Relaxed structures: Fm-3m Al(111) on Pm-3m HfIr3(111)

4 cells of Al(111) on 1 of HfIr3(111), with [01-1] along [10-1]; the film is strained by −1.3% and −1.3% in the plane and +1.2% along its normal. The learned potential PET-MAD placed the film on the substrate, for up to three pairs of terminations. DFT then relaxed up to 6 Å on each side of the interface, with the rest of the substrate held and the rest of the film rigid, and the same atoms of each slab alone.

The interface (Al24Hf6Ir18), relaxed in r2SCAN+rVV10:
48
Lattice="5.5522 0 0 -2.7761 4.8083 0 0 0 38.4" pbc="T T F"
Ir 0.001 1.603 6.7
Hf 2.778 1.599 6.725
Ir -1.388 4.003 6.699
Ir 1.383 3.999 6.699
Ir 1.391 0.806 8.916
Ir 4.162 0.802 8.916
Hf -0.006 3.208 8.902
Ir 2.775 3.201 8.915
Hf 0 0 11.187
Ir 2.776 0 11.187
Ir -1.388 2.404 11.187
Ir 1.388 2.404 11.187
Hf 2.78 1.601 13.421
Ir 0.003 1.61 13.463
Ir -1.379 4.003 13.467
Ir 1.384 4.002 13.463
Ir 1.412 0.811 15.705
Ir 4.158 0.806 15.701
Ir 2.781 3.182 15.706
Hf 0.005 3.204 15.782
Hf -2.766 4.804 17.787
Ir 2.786 0.026 18.1
Ir 1.424 2.386 18.102
Ir 4.149 2.386 18.1
Al 0.008 3.204 20.009
Al 1.404 0.802 20.149
Al 4.165 0.804 20.146
Al 2.786 3.196 20.149
Al 0.004 1.617 22.425
Al 2.774 1.609 22.442
Al -1.373 4.003 22.425
Al 1.381 4.005 22.425
Al 2.758 0.015 24.742
Al 5.535 0.015 24.742
Al 1.37 2.419 24.742
Al 4.146 2.419 24.742
Al 1.37 0.816 27.066
Al 4.146 0.816 27.066
Al -0.018 3.22 27.066
Al 2.758 3.22 27.066
Al -0.013 1.617 29.383
Al 2.763 1.617 29.383
Al -1.401 4.021 29.383
Al 1.375 4.021 29.383
Al 2.766 0.008 31.72
Al 5.542 0.008 31.72
Al 1.378 2.412 31.72
Al 4.154 2.412 31.72

The strained slab of Fm-3m Al(111) alone (Al24), relaxed in r2SCAN+rVV10:
24
Lattice="5.5522 0 0 -2.7761 4.8083 0 0 0 25.6" pbc="T T F"
Al 1.389 0.803 6.985
Al 4.165 0.803 6.985
Al 0.001 3.207 6.985
Al 2.777 3.207 6.985
Al 0.005 1.611 9.32
Al 2.781 1.611 9.32
Al -1.383 4.015 9.32
Al 1.393 4.015 9.32
Al 0.003 0.012 11.638
Al 2.779 0.012 11.638
Al -1.385 2.416 11.638
Al 1.391 2.416 11.638
Al 1.391 0.813 13.962
Al 4.167 0.813 13.962
Al 0.003 3.218 13.962
Al 2.779 3.218 13.962
Al 0.008 1.614 16.279
Al 2.784 1.614 16.279
Al -1.38 4.018 16.279
Al 1.396 4.018 16.279
Al 0.011 0.005 18.616
Al 2.787 0.005 18.616
Al -1.377 2.409 18.616
Al 1.399 2.409 18.616
